Relaxed surfaces of Nd2NI3 (C2/m)

Miller indices refer to the conventional cell with roughly a = 20.8 Å, b = 4.1 Å, c = 13.0 Å, beta = 126.8°. A slab's termination, or an adsorbate's site, needn't be the most stable one. Unless it was free, the lattice is the bulk crystal's, which may come from another functional.

A (20-1) slab (12 I, 4 N and 8 Nd atoms), relaxed in r2SCAN+rVV10:
24
Lattice="4.1087 0 0 2.0543 10.6627 0 0 0 30.9347" pbc="T T F"
I 4.109 8.57 7.76
I 4.109 4.571 7.923
Nd 2.054 6.626 9.231
I 4.109 0.999 9.29
N 2.054 8.24 10.923
Nd 4.109 9.588 10.851
N 2.054 5.105 11.024
Nd 4.109 3.762 11.083
I 2.054 1.696 12.665
Nd 2.054 6.714 12.722
I 4.109 8.813 13.967
I 4.109 4.764 14.185
I 4.109 0.504 16.749
I 2.054 7.117 16.968
Nd 4.109 9.216 18.212
I 2.054 3.571 18.27
N 2.054 0.162 19.911
Nd 4.109 1.505 19.852
N 4.109 7.69 20.011
Nd 2.054 6.343 20.084
I 4.109 4.269 21.644
Nd 4.109 9.304 21.704
I 4.109 0.697 23.012
I 2.054 7.361 23.175

A (40-3) slab (18 I, 6 N and 12 Nd atoms), relaxed in r2SCAN+rVV10:
36
Lattice="4.1087 0 0 2.0543 25.5784 0 0 0 30.3661" pbc="T T F"
I 4.109 8.49 7.711
I 4.109 4.712 9.259
I 2.054 12.617 9.411
Nd 2.054 7.067 9.784
Nd 4.109 10.375 10.266
N 2.054 9.134 10.804
I 4.109 24.042 11.518
I 4.109 1.872 11.848
N 2.054 6.291 12
Nd 4.109 5.07 12.536
Nd 2.054 8.422 13.006
I 4.109 20.347 13.059
I 4.109 10.915 13.384
Nd 2.054 22.73 13.565
Nd 2.054 0.497 14.069
N 2.054 24.84 14.591
I 2.054 3.717 14.76
I 4.109 7.149 15.056
I 2.054 14.045 15.31
I 4.109 17.477 15.606
N 2.054 21.932 15.775
Nd 4.109 20.697 16.297
Nd 2.054 24.042 16.801
I 2.054 10.279 16.982
I 2.054 0.847 17.307
Nd 4.109 12.772 17.36
Nd 2.054 16.123 17.83
N 4.109 14.903 18.366
I 2.054 19.322 18.518
I 4.109 22.73 18.848
N 4.109 12.06 19.562
Nd 2.054 10.819 20.1
Nd 4.109 14.127 20.582
I 4.109 8.577 20.955
I 2.054 16.482 21.107
I 2.054 12.704 22.655

A (40-1) slab (18 I, 6 N and 12 Nd atoms), relaxed in r2SCAN+rVV10:
36
Lattice="4.1087 0 0 2.0543 20.7267 0 0 0 31.9653" pbc="T T F"
I 4.109 3.198 7.791
I 4.109 7.023 9.251
I 4.109 19.783 9.665
Nd 2.054 4.671 9.833
Nd 4.109 1.353 10.381
N 2.054 2.609 10.883
N 2.054 5.475 12.036
I 2.054 9.274 11.957
I 2.054 13.123 12.316
Nd 4.109 6.734 12.506
Nd 2.054 3.342 13.062
I 4.109 0.869 13.512
I 2.054 16.798 13.935
Nd 4.109 14.407 14.394
Nd 2.054 11.022 14.792
I 4.109 4.73 15.038
I 4.109 8.473 15.312
N 4.109 12.249 15.332
N 4.109 15.104 16.634
I 4.109 18.88 16.654
I 2.054 1.896 16.927
Nd 2.054 16.331 17.173
Nd 4.109 12.945 17.571
I 2.054 10.555 18.03
I 2.054 5.757 18.454
Nd 4.109 3.284 18.903
Nd 4.109 20.619 19.459
I 2.054 14.23 19.649
N 4.109 1.151 19.93
I 2.054 18.078 20.009
N 4.109 4.017 21.082
Nd 2.054 5.273 21.585
Nd 4.109 1.954 22.132
I 4.109 7.569 22.301
I 4.109 20.329 22.714
I 2.054 3.428 24.175

A (10-1) slab (12 I, 4 N and 8 Nd atoms), relaxed in r2SCAN+rVV10:
24
Lattice="4.1087 0 0 0 16.0316 0 0 0 29.8541" pbc="T T F"
I 2.054 15.006 8.151
I 0 3.39 8.849
Nd 2.054 1.404 10.194
I 2.054 11.694 10.542
Nd 0 14.105 10.498
N 0 0.323 11.008
N 0 13.87 12.837
I 2.054 2.657 13.101
Nd 0 0.146 13.314
Nd 2.054 12.81 13.639
I 2.054 9.537 13.725
I 0 6.144 14.25
I 2.054 15.42 15.604
I 0 12.027 16.129
Nd 0 8.754 16.215
Nd 2.054 5.386 16.541
I 0 2.875 16.753
N 2.054 7.694 17.017
N 2.054 5.209 18.846
I 0 9.87 19.312
Nd 2.054 7.459 19.356
Nd 0 4.129 19.66
I 2.054 2.142 21.005
I 0 6.558 21.703
